Tetragonal Cu5AgNi2 from first principles

This crystal was built from Pd3Ni (P4/mmm; itself a constructed crystal) by replacing 83.3% of the Pd by Cu in an ordered pattern, then replacing Pd by Ag.

How was it computed?
The DFT code relaxed the cell in r2SCAN, with the DFT code's soft PAW datasets, plane waves to 500 eV, Gaussian smearing of 0.1 eV. A copy was also relaxed with PBEsol and the machine-learned potential SevenNet-l3i5.

Computing times, on virtual CPUs of a shared AMD EPYC server
Method | k-points | One run
r2SCAN | 10×10×10 | 1.9 min on 1 CPU
PBEsol | 10×10×10 | 62 s on 1 CPU
r2SCAN (second run) | 10×10×10 | 86 s on 2 CPUs
SevenNet-l3i5 | n/a | under 1 s on 1 CPU
One run is the wall time to compute the 8-atom cell from scratch, at fixed geometry with those k-points, plus any analysis of its bands, orbitals and charges, which differs between methods.

The properties listed below are for a state with no moment on Ni. The density of states is a broadened average over interpolated bands, and can be 20% or more from the value at the Fermi level itself.

Where are the atoms?
The crystal is tetragonal (I4/mmm). Its primitive cell in JSON:
{"lattice_angstrom": [[-2.5833, 2.5833, 0.0], [-2.5833, -2.5833, 0.0], [2.5833, 0.0, 7.1217]], "species": ["Ni", "Ni", "Cu", "Cu", "Cu", "Cu", "Cu", "Ag"], "fractional": [[0.9999, 0.9999, 0.9998], [0.5001, 0.5001, 0.0002], [0.25, 0.25, 0.5], [0.1162, 0.6162, 0.2325], [0.6162, 0.1162, 0.2325], [0.3838, 0.8838, 0.7675], [0.8838, 0.3838, 0.7675], [0.75, 0.75, 0.5]]}

What does the calculation predict?
Formation energy (eV/atom): r2SCAN gives 0.088, PBEsol gives 0.061, SevenNet-l3i5 gives 0.022
Volume per atom (Å³): r2SCAN gives 11.88, PBEsol gives 11.73, SevenNet-l3i5 gives 12.25
Bulk modulus (GPa): r2SCAN gives 165, PBEsol gives 173, SevenNet-l3i5 gives 157
Density of states at E_F (states/eV per atom): r2SCAN gives 0.54, PBEsol gives 0.58

It has no band gap in r2SCAN.

What is known of its stability?
At 0 K, PBEsol finds no imaginary vibration at the zone centre. In r2SCAN it is unstable against its elements.